Relaxed structures from a DFT study of the aqueous cleavage of the Ge-O bond of GeH2(SiH3)-OH (a cluster model of SiGe) by H2O2 (keeping its O-O bond); 3 further explicit waters

They can include metastable forms and fragments. Learned potentials proposed many of the starting structures.

The reactants' complex (1 Ge, 14 H, 6 O and 1 Si atoms, singlet), relaxed in B3LYP-D4 in a continuum of water:
22
pbc="F F F"
Si -3.232 -0.947 0.828
Ge -1.527 -1.769 -0.64
O -0.135 -0.564 -0.572
O 1.036 1.699 1.412
O 0.683 0.369 1.848
O 3.362 1.207 0.218
O -0.607 2.115 -0.806
O 2.462 -0.901 -1.253
H -2.711 -0.901 2.217
H -4.422 -1.834 0.775
H -3.618 0.423 0.404
H -1.957 -1.864 -2.117
H -0.856 -3.075 -0.183
H -0.41 0.352 -0.829
H 1.946 1.563 1.009
H 0.359 -0.056 1.007
H 4.047 0.881 0.822
H 3.113 0.425 -0.341
H -1.505 2.358 -0.534
H -0.075 2.134 0.023
H 1.489 -0.826 -1.077
H 2.558 -0.787 -2.21

The products' complex (1 Ge, 14 H, 6 O and 1 Si atoms, singlet), relaxed in B3LYP-D4 in a continuum of water:
22
pbc="F F F"
Si -0.566 2.011 1.965
Ge 1.244 0.455 1.766
O -1.238 -2.129 0.099
O 2.687 -0.396 -0.385
O 1.695 0.603 -0.039
O -2.402 -0.048 -1.223
O -0.094 1.16 -2.025
O 1.104 -2.344 -1.281
H -0.174 3.299 1.343
H -0.847 2.217 3.408
H -1.77 1.469 1.291
H 0.891 -1.026 1.987
H 2.529 0.822 2.53
H -0.996 -1.815 0.983
H 2.114 -1.139 -0.74
H 0.58 0.922 -1.343
H -2.83 0.571 -0.613
H -1.704 -1.363 -0.326
H 0.244 0.791 -2.855
H -1.588 0.425 -1.535
H 0.241 -2.278 -0.794
H 0.877 -2.205 -2.214

An intermediate (1 Ge, 14 H, 6 O and 1 Si atoms, singlet), relaxed in B3LYP-D4 in a continuum of water:
22
pbc="F F F"
Si 2.597 1.912 -0.056
Ge 0.73 0.425 -0.138
O 1.648 -0.985 -1.23
O -0.531 1.697 0.994
O 0.011 1.857 2.336
O -0.206 -2.766 -1.208
O -2.42 -0.071 1.296
O -2.367 -1.776 -0.556
H 2.26 3.221 0.561
H 3.094 2.162 -1.436
H 3.71 1.301 0.72
H 0.56 -0.617 0.982
H -0.384 0.632 -1.187
H 1.818 -0.68 -2.134
H -3.284 0.37 1.313
H 0.335 2.774 2.325
H 0.06 -3.447 -0.571
H 0.569 -2.089 -1.247
H -1.726 0.666 1.201
H -2.735 -1.363 -1.357
H -2.352 -1.044 0.2
H -1.386 -2.179 -0.809

A reactant or product on its own (1 Ge, 6 H, 2 O and 1 Si atoms, singlet), relaxed in B3LYP-D4 in a continuum of water:
10
pbc="F F F"
O -1.635 -1.478 0.262
O -0.482 -1.732 -0.583
Ge 0.888 -0.578 -0.047
Si 0.022 1.651 -0.181
H -1.586 -2.207 0.907
H 1.283 -1.038 1.37
H 1.96 -0.947 -1.087
H -0.652 1.826 -1.492
H 1.147 2.613 -0.067
H -0.945 1.89 0.917
